Relaxed crystal structures

EuMg2 (P63/mmc), relaxed in PBE:
{"group": "P6_3/mmc", "cell": {"a": 6.3, "c": 10.145}, "sites": [["Eu", "4f", "1/3", "2/3", 0.0608], ["Mg", "2a", 0, 0, 0], ["Mg", "6h", 0.8319, 0.6638, 0.25]]}

EuMg (Pm-3m), relaxed in PBE:
{"group": "Pm-3m", "cell": {"a": 4.006}, "sites": [["Eu", "1a", 0, 0, 0], ["Mg", "1b", 0.5, 0.5, 0.5]]}

EuMgAg (Pnma), relaxed in PBE:
{"group": "Pnma", "cell": {"a": 7.684, "b": 4.629, "c": 8.914}, "sites": [["Eu", "4c", 0.0331, 0.25, 0.6777], ["Mg", "4c", 0.1399, 0.25, 0.0599], ["Ag", "4c", 0.2699, 0.25, 0.3754]]}

EuMg2 (P6/mmm), relaxed in PBE:
{"group": "P6/mmm", "cell": {"a": 5.389, "c": 3.445}, "sites": [["Eu", "1a", 0, 0, 0], ["Mg", "2d", "1/3", "2/3", 0.5]]}

CaMg2 (P6/mmm), no spin, relaxed in PBE:
{"group": "P6/mmm", "cell": {"a": 5.32, "c": 3.555}, "sites": [["Ca", "1a", 0, 0, 0], ["Mg", "2d", "1/3", "2/3", 0.5]]}

EuMg (Cmcm), relaxed in PBE:
{"group": "Cmcm", "cell": {"a": 3.594, "b": 13.176, "c": 5.45}, "sites": [["Eu", "4c", 0, 0.166, 0.25], ["Mg", "4c", 0, 0.4351, 0.25]]}

Eu2Mg (I4/mcm), relaxed in PBE:
{"group": "I4/mcm", "cell": {"a": 8.271, "c": 6.522}, "sites": [["Eu", "8h", 0.1597, 0.6597, 0], ["Mg", "4a", 0, 0, 0.25]]}

LaEuMg (Fmmm), relaxed in PBE:
{"group": "Fmmm", "cell": {"a": 12.518, "b": 11.24, "c": 6.018}, "sites": [["Eu", "8g", 0.1414, 0, 0], ["La", "8h", 0, 0.3314, 0], ["Mg", "8f", 0.25, 0.25, 0.25]]}

LaEuMg (I4mm), relaxed in PBE:
{"group": "I4mm", "cell": {"a": 3.919, "c": 13.405}, "sites": [["Mg", "2a", 0, 0, 0], ["Eu", "2a", 0, 0, 0.3485], ["La", "2a", 0, 0, 0.6504]]}

Ca2EuMg2 (P42/mnm), relaxed in PBE:
{"group": "P4_2/mnm", "cell": {"a": 9.109, "c": 8.382}, "sites": [["Eu", "4f", 0.3576, 0.3576, 0], ["Ca", "4g", 0.2077, 0.7923, 0], ["Ca", "4d", 0, 0.5, 0.25], ["Mg", "8j", 0.121, 0.121, 0.1861]]}

Ca4Eu2Mg3 (I4/mcm), relaxed in PBE:
{"group": "I4/mcm", "cell": {"a": 8.181, "c": 19.723}, "sites": [["Eu", "8h", 0.162, 0.662, 0], ["Ca", "16l", 0.1625, 0.6625, 0.3327], ["Mg", "4a", 0, 0, 0.25], ["Mg", "8f", 0, 0, 0.0858]]}

EuMg2Bi2 (P-3m1), relaxed in PBE:
{"group": "P-3m1", "cell": {"a": 4.835, "c": 7.846}, "sites": [["Eu", "1a", 0, 0, 0], ["Mg", "2d", "1/3", "2/3", 0.6286], ["Bi", "2d", "1/3", "2/3", 0.2463]]}
